Relaxed structures: Mg3AsSb

In Mg3AsSb, a fraction x of the Sb atoms was replaced by Bi. Every composition used one cell of 10 atoms with 2 of these sites, and the atoms and the lattice relaxed.

Mg3AsBi (Pm), relaxed in PBE:
{"group": "Pm", "cell": {"a": 4.43, "b": 4.721, "c": 6.672, "beta": 90.08}, "sites": [["As", "1b", 0.9994, 0.5, 0.6308], ["Bi", "1a", 0.5015, 0, 0.1269], ["Mg", "1a", 0.0006, 0, 0.8367], ["Mg", "1b", 0.4986, 0.5, 0.3895], ["Mg", "1b", 0.4999, 0.5, 0.8721]]}
